Relaxed point defects in CuCdAlS3 (Cm)

Each is one defect in a periodic cell, named by the atoms that it adds and removes. Nearby atoms may have rearranged, and its site needn't be the most stable one. Unless it was free, the lattice is the bulk crystal's, which may come from another functional.

Co in place of one Al atom (Al7Cd8CoCu8S24, atomic moments summing to 3.6 μB), relaxed in r2SCAN:
48
Lattice="2.3575 7.668 -5.0035 2.3575 -7.668 -5.0035 -10.4536 0 -4.975" pbc="T T T"
S -2.978 -1.916 -11.941
S -2.981 1.912 -11.94
Al -5.215 -1.919 -11.837
Al -5.217 1.91 -11.839
S -5.858 -3.841 -10.679
S -5.862 -0.005 -10.676
S -5.858 3.831 -10.679
Cu -1.663 -1.945 -10.007
Cu -1.66 1.935 -10.006
S -8.541 -5.756 -8.833
S -2.127 -3.855 -8.835
S -8.544 -1.926 -8.835
S -2.128 -0.005 -8.85
S -8.541 1.919 -8.836
S -2.123 3.85 -8.841
S -8.538 5.75 -8.83
Cd 1.771 -1.922 -8.486
Cd 1.772 1.923 -8.479
Cd -4.602 -3.85 -8.424
Cd -4.595 -0.003 -8.435
Cd -4.596 3.848 -8.427
S 1.08 -3.83 -6.965
S -5.338 -1.922 -6.956
S 1.088 -0.001 -6.965
S -5.337 1.919 -6.959
S 1.078 3.827 -6.957
Al -1.147 -0.005 -6.851
Al -1.16 -3.853 -6.817
Al -7.579 -1.916 -6.837
Al -7.579 1.907 -6.836
Al -1.163 3.845 -6.82
S -1.819 -5.717 -5.681
S -1.806 -1.911 -5.695
S -8.213 -0.004 -5.672
S -1.804 1.901 -5.696
S -1.821 5.71 -5.689
Cu 2.348 -3.839 -5.029
Cu -4.081 -1.884 -5
Cu 2.354 -0.005 -5.018
Cu -4.081 1.891 -5.006
Cu 2.348 3.832 -5.024
S -4.472 0.005 -3.834
Cd -0.57 -1.89 -3.414
Cd -6.924 0.001 -3.417
Cd -0.567 1.885 -3.415
S -1.285 0 -1.939
Co -3.526 0 -1.811
Cu -0.038 -0.003 -0.046

Co in place of one Al atom (Al7Cd8CoCu8S24, charge +2, atomic moments summing to 1.9 μB), loosely relaxed in r2SCAN:
48
Lattice="2.3575 7.668 -5.0035 2.3575 -7.668 -5.0035 -10.4536 0 -4.975" pbc="T T T"
S -2.967 -1.938 -11.968
S -2.965 1.914 -11.964
Al -5.207 -1.927 -11.834
Al -5.204 1.913 -11.833
S -5.856 -3.837 -10.675
S -5.858 -0.007 -10.691
S -5.855 3.823 -10.677
Cu -1.667 -1.923 -10.035
Cu -1.651 1.911 -10.031
S -2.108 -3.827 -8.855
S -2.098 3.824 -8.862
S -8.534 -5.741 -8.835
S -8.552 -1.913 -8.823
S -2.123 -0.003 -8.848
S -8.545 1.908 -8.823
S -8.536 5.741 -8.834
Cd 1.775 -1.909 -8.511
Cd 1.779 1.912 -8.495
Cd -4.6 -3.827 -8.429
Cd -4.608 -0.011 -8.446
Cd -4.59 3.806 -8.435
S 1.092 -3.804 -6.972
S 1.092 -0.003 -6.978
S 1.094 3.81 -6.964
S -5.332 -1.91 -6.933
S -5.327 1.892 -6.936
Al -1.144 -3.813 -6.821
Al -7.575 -1.917 -6.815
Al -1.144 0.001 -6.83
Al -7.57 1.906 -6.815
Al -1.143 3.818 -6.824
S -1.814 -5.728 -5.733
S -1.81 -1.9 -5.673
S -8.229 -0.004 -5.674
S -1.812 1.904 -5.674
S -1.823 5.733 -5.742
Cu 2.336 -3.818 -5.026
Cu -4.102 -1.882 -4.975
Cu 2.342 -0.005 -5.021
Cu -4.102 1.891 -4.977
Cu 2.337 3.817 -5.02
S -4.478 0.001 -3.802
Cd -0.582 -1.88 -3.386
Cd -6.96 -0.011 -3.441
Cd -0.576 1.885 -3.39
S -1.314 0.005 -1.906
Co -3.534 0.004 -1.804
Cu -0.051 0.002 -0.028

Co in place of one Al atom (Al7Cd8CoCu8S24, charge -2, atomic moments summing to 1.9 μB), loosely relaxed in r2SCAN:
48
Lattice="2.3575 7.668 -5.0035 2.3575 -7.668 -5.0035 -10.4536 0 -4.975" pbc="T T T"
S -2.986 -1.89 -11.943
S -2.985 1.887 -11.942
Al -5.214 -1.921 -11.846
Al -5.213 1.916 -11.846
Co 1.094 -0.014 -11.631
S -5.853 -3.849 -10.686
S -5.857 -0.003 -10.671
S -5.852 3.844 -10.685
Cu -1.659 -1.951 -10.009
Cu -1.65 1.951 -10.014
S -8.545 -1.929 -8.851
S -2.108 0.001 -8.862
S -8.544 1.924 -8.852
S -8.54 -5.77 -8.827
S -2.128 -3.851 -8.84
S -2.126 3.846 -8.842
S -8.539 5.766 -8.828
Cd 1.757 -1.957 -8.518
Cd 1.755 1.951 -8.524
Cd -4.581 -3.872 -8.414
Cd -4.564 -0.003 -8.423
Cd -4.579 3.87 -8.414
S 1.077 -3.83 -6.961
S -5.333 -1.928 -6.963
S 1.09 -0.002 -7.001
S -5.333 1.924 -6.967
S 1.078 3.825 -6.963
Al -7.572 -1.907 -6.86
Al -7.573 1.901 -6.86
Al -1.173 -3.831 -6.814
Al -1.151 -0.003 -6.848
Al -1.172 3.822 -6.814
S -1.824 -5.669 -5.699
S -1.813 -1.888 -5.693
S -8.206 -0.003 -5.689
S -1.811 1.881 -5.694
S -1.831 5.648 -5.685
Cu 2.351 -3.857 -5.03
Cu -4.082 -1.854 -4.988
Cu 2.344 -0.003 -5.047
Cu -4.085 1.856 -4.993
Cu 2.35 3.852 -5.031
S -4.412 0.004 -3.771
Cd -6.819 -0.002 -3.454
Cd -0.597 -1.826 -3.383
Cd -0.595 1.826 -3.384
S -1.353 0.002 -1.926
Cu -0.024 -0.001 -0.087

Co in place of one Al atom (Al7Cd8CoCu8S24, charge -4, atomic moments summing to 1.9 μB), relaxed in r2SCAN:
48
Lattice="2.3575 7.668 -5.0035 2.3575 -7.668 -5.0035 -10.4536 0 -4.975" pbc="T T T"
S -2.981 -1.709 -12.092
Al -5.211 -1.787 -11.94
Co 1.059 0.021 -11.676
Al -5.212 1.919 -11.727
S -3.05 1.894 -11.598
S -5.986 -3.583 -10.854
S -5.935 0.009 -10.659
S -5.927 3.837 -10.67
Cu -1.695 -1.905 -10.139
Cu -1.628 1.956 -9.799
S -2.09 -3.789 -8.881
S -8.586 5.825 -8.906
S -8.47 -5.77 -8.785
Cd -4.583 -4.451 -8.79
S -2.105 -0.047 -8.797
S -2.117 3.914 -8.781
S -8.387 1.922 -8.599
Cd 1.749 -1.961 -8.453
Cd 1.813 1.952 -8.528
Cd -4.609 -0.08 -8.409
Cd -4.611 3.929 -8.412
S -5.321 -2.167 -7.161
S 1.046 -3.882 -6.978
Al -7.55 -2.037 -6.951
S 1.105 0.024 -6.95
S -5.246 1.924 -6.987
Al -1.199 -3.829 -6.855
S 1.091 3.793 -6.91
Al -1.139 -0.014 -6.808
Al -1.165 3.848 -6.776
Al -7.462 1.92 -6.387
S -8.289 -0.243 -5.827
S -1.843 -5.645 -5.675
S -1.793 -1.909 -5.669
S -1.741 1.887 -5.65
S -1.8 5.696 -5.661
Cu -4.155 -1.874 -5.167
Cu 2.326 -3.883 -5.059
Cu -4.006 1.86 -4.974
Cu 2.293 0.049 -4.925
Cu 2.298 3.797 -4.907
S 1.848 -1.975 -3.934
S -4.39 -0.067 -3.839
Cd -6.814 0.463 -3.757
Cd -0.425 1.808 -3.379
Cd -0.607 -1.837 -3.317
S -1.398 0.044 -1.954
Cu -0.034 0.032 -0.141

Co in place of one Al atom (Al7Cd8CoCu8S24, charge -3, atomic moments summing to 2.4 μB), relaxed in r2SCAN:
48
Lattice="2.3575 7.668 -5.0035 2.3575 -7.668 -5.0035 -10.4536 0 -4.975" pbc="T T T"
S -2.957 1.886 -11.959
Al -5.194 -1.975 -11.897
Al -5.187 1.911 -11.75
Co 1.107 -0.034 -11.589
S -5.894 -0.088 -10.77
S -5.873 3.92 -10.774
S -5.909 -3.82 -10.663
Cu -1.694 -1.977 -10.114
Cu -1.65 1.947 -9.993
S -8.577 -1.899 -8.873
S -2.066 -0.047 -8.892
S -2.086 3.898 -8.876
S -8.564 5.727 -8.862
S -8.497 -5.768 -8.779
S -2.126 -3.804 -8.795
S -8.501 1.924 -8.808
Cd -4.552 0.429 -8.569
Cd 1.75 -1.959 -8.493
Cd 1.804 1.943 -8.537
Cd -4.571 3.483 -8.529
Cd -4.6 -3.816 -8.402
S -5.311 -1.762 -7.097
S -5.326 5.623 -7.065
S 1.09 0.013 -6.999
S 1.075 3.797 -6.966
S 1.077 -3.846 -6.949
Al -7.543 -1.853 -6.906
Al -1.153 -0.008 -6.874
Al -1.17 -3.816 -6.786
Al -7.614 1.903 -6.753
Al -1.176 3.824 -6.846
S -5.424 1.925 -6.622
S -1.81 -5.668 -5.688
S -1.795 -1.871 -5.676
S -8.262 -0.032 -5.664
S -1.813 1.88 -5.708
S -1.821 5.624 -5.672
Cu -4.118 -1.813 -5.094
Cu 2.346 0.013 -5.051
Cu 2.368 3.826 -5.05
Cu 2.316 -3.852 -4.995
Cu -4.026 1.862 -4.794
S -4.404 -0.051 -3.715
Cd -6.826 -0.054 -3.453
Cd -0.572 1.821 -3.404
Cd -0.606 -1.833 -3.348
S -1.351 0.019 -1.917
Cu -0.057 -0.002 -0.05

Co in place of one Al atom (Al7Cd8CoCu8S24, charge -1, atomic moments summing to 2.8 μB), loosely relaxed in r2SCAN:
48
Lattice="2.3575 7.668 -5.0035 2.3575 -7.668 -5.0035 -10.4536 0 -4.975" pbc="T T T"
S -2.988 -1.908 -11.935
S -2.987 1.902 -11.935
Al -5.221 -1.919 -11.841
Al -5.22 1.914 -11.84
S -5.856 -3.843 -10.679
S -5.861 -0.003 -10.671
S -5.856 3.838 -10.678
Cu -1.66 -1.944 -10.005
Cu -1.659 1.939 -10.006
S -2.121 -0.002 -8.855
S -8.543 -5.761 -8.828
S -2.136 -3.843 -8.841
S -8.54 -1.928 -8.84
S -8.54 1.922 -8.84
S -2.135 3.836 -8.841
S -8.543 5.757 -8.828
Cd 1.767 -1.931 -8.486
Cd 1.767 1.928 -8.486
Cd -4.597 -3.859 -8.418
Cd -4.583 -0.003 -8.423
Cd -4.596 3.854 -8.417
S 1.071 -3.826 -6.955
S -5.338 -1.926 -6.955
S 1.082 -0.002 -6.967
S -5.338 1.92 -6.955
S 1.072 3.822 -6.954
Al -1.173 -3.846 -6.827
Al -7.576 -1.913 -6.845
Al -1.158 -0.002 -6.849
Al -7.575 1.908 -6.845
Al -1.173 3.84 -6.826
S -1.824 -5.711 -5.686
S -1.808 -1.908 -5.688
S -8.199 -0.003 -5.677
S -1.809 1.903 -5.688
S -1.825 5.705 -5.685
Cu 2.352 -3.849 -5.026
Cu -4.074 -1.898 -5.004
Cu 2.348 -0.003 -5.024
Cu -4.073 1.893 -5.005
Cu 2.353 3.844 -5.024
S -4.47 -0.002 -3.856
Cd -0.571 -1.885 -3.405
Cd -6.895 -0.003 -3.42
Cd -0.571 1.881 -3.406
S -1.272 -0.002 -1.946
Co -3.543 -0.003 -1.807
Cu -0.002 -0.001 -0.05

Co in place of one Al atom (Al7Cd8CoCu8S24, charge +1, atomic moments summing to 4.5 μB), relaxed in r2SCAN:
48
Lattice="2.3575 7.668 -5.0035 2.3575 -7.668 -5.0035 -10.4536 0 -4.975" pbc="T T T"
S -2.966 -1.918 -11.944
S -2.969 1.912 -11.945
Al -5.197 -1.919 -11.827
Al -5.2 1.916 -11.83
S -5.86 -3.838 -10.681
S -5.864 -0.001 -10.685
S -5.86 3.834 -10.68
Cu -1.663 -1.934 -10.002
Cu -1.663 1.935 -10.003
S -2.136 0.002 -8.851
S -8.536 -5.755 -8.826
S -2.122 -3.857 -8.844
S -8.545 -1.923 -8.825
S -8.547 1.916 -8.824
S -2.125 3.856 -8.843
S -8.535 5.749 -8.823
Cd 1.768 -1.925 -8.491
Cd 1.765 1.918 -8.493
Cd -4.594 -3.849 -8.427
Cd -4.598 -0.002 -8.439
Cd -4.596 3.842 -8.426
S 1.08 -3.83 -6.968
S -5.329 -1.923 -6.959
S 1.088 -0.004 -6.973
S -5.328 1.915 -6.957
S 1.08 3.821 -6.968
Al -1.153 0 -6.851
Al -1.166 -3.854 -6.819
Al -7.565 -1.914 -6.82
Al -7.564 1.908 -6.822
Al -1.164 3.851 -6.817
S -1.821 -5.72 -5.689
S -1.804 -1.909 -5.703
S -8.212 -0.002 -5.669
S -1.805 1.907 -5.702
S -1.821 5.715 -5.686
Cu 2.33 -3.834 -5.028
Cu -4.077 -1.883 -5.006
Cu 2.339 -0.003 -5.018
Cu -4.077 1.879 -5.001
Cu 2.33 3.829 -5.025
S -4.472 -0.004 -3.828
Cd -0.587 -1.89 -3.422
Cd -6.92 -0.004 -3.415
Cd -0.587 1.882 -3.422
S -1.283 -0.004 -1.938
Co -3.527 -0.005 -1.811
Cu -0.042 -0.004 -0.039
